Relaxed structures from a DFT study of the aqueous cleavage of the Si-O bond of Si(C2H5)(OH)2-OSiH3 (a cluster model of a low-k film or a silane's monolayer) by water; 3 further explicit waters

They can include metastable forms and fragments. Learned potentials proposed many of the starting structures.

The reactants' complex (2 C, 18 H, 7 O and 2 Si atoms, singlet), relaxed in B3LYP-D4 in a continuum of water:
29
pbc="F F F"
C 0.67 3.197 0.767
C -0.633 2.744 0.086
Si -0.751 0.923 -0.212
O -0.755 0.153 1.241
O 0.474 0.333 -1.155
O -2.116 0.58 -1.053
Si -3.269 -0.526 -1.438
O 0.043 -2.344 -1.715
O -0.133 -2.5 0.991
O 2.386 -1.794 1.833
O 2.859 0.207 0.039
H 0.8 2.718 1.75
H 1.553 2.942 0.158
H 0.682 4.287 0.925
H -0.756 3.251 -0.887
H -1.507 3.042 0.693
H -0.594 -0.822 1.237
H 1.383 0.316 -0.74
H -3.038 -1.028 -2.814
H -4.596 0.132 -1.374
H -3.233 -1.664 -0.487
H 0.826 -2.762 -2.105
H 0.262 -1.384 -1.656
H -0.101 -2.604 0.005
H -0.684 -3.222 1.329
H 1.503 -2.15 1.572
H 2.997 -2.541 1.744
H 2.734 -0.506 0.718
H 2.995 1.021 0.549

The products' complex (2 C, 18 H, 7 O and 2 Si atoms, singlet), relaxed in B3LYP-D4 in a continuum of water:
29
pbc="F F F"
C 0.982 -1.843 -3.45
C 1.382 -2.233 -2.017
Si 0.667 -1.151 -0.698
O 1.111 0.452 -0.87
O 1.281 -1.61 0.749
O -2.271 0.744 0.49
Si -2.199 2.29 -0.097
O -0.971 -1.249 -0.775
O 1.593 2.067 1.319
O 0.808 0.019 2.884
O -1.893 0.316 3.062
H 1.293 -0.813 -3.691
H 1.448 -2.509 -4.194
H -0.109 -1.898 -3.594
H 2.481 -2.212 -1.906
H 1.078 -3.273 -1.804
H 0.752 0.941 -1.626
H 1.102 -1.071 1.56
H -1.77 2.193 -1.511
H -1.224 3.103 0.674
H -3.528 2.949 -0.028
H -2.176 0.583 1.477
H -1.493 -0.548 -0.308
H 1.423 1.562 0.49
H 0.947 2.79 1.309
H 1.361 -0.093 3.672
H -0.915 0.166 3.093
H -2.291 -0.518 3.357
H 1.13 0.847 2.433

An intermediate (2 C, 18 H, 7 O and 2 Si atoms, singlet), relaxed in B3LYP-D4 in a continuum of water:
29
pbc="F F F"
C 0.133 3.196 0.697
C -0.675 2.413 -0.354
Si -0.332 0.558 -0.274
O 0.855 -0.134 0.752
O -1.235 -0.505 -1.295
O -1.533 0.284 1.011
Si -1.525 -0.074 2.592
O 0.961 0.619 -1.548
O 0.717 -2.874 0.838
O 0.021 -2.724 -1.64
O 2.045 -1.531 -2.571
H 1.218 3.065 0.552
H -0.075 4.278 0.653
H -0.101 2.858 1.719
H -0.443 2.806 -1.358
H -1.752 2.583 -0.19
H 1.745 -0.064 0.377
H -2.08 -0.729 -0.876
H -2.903 0.097 3.129
H -1.12 -1.483 2.865
H -0.625 0.807 3.387
H 1.711 -0.66 -2.175
H 0.72 1.183 -2.295
H 0.758 -1.889 0.947
H 0.034 -3.172 1.46
H -0.557 -1.876 -1.569
H 0.264 -2.929 -0.666
H 2.871 -1.736 -2.106
H 0.901 -2.366 -2.066
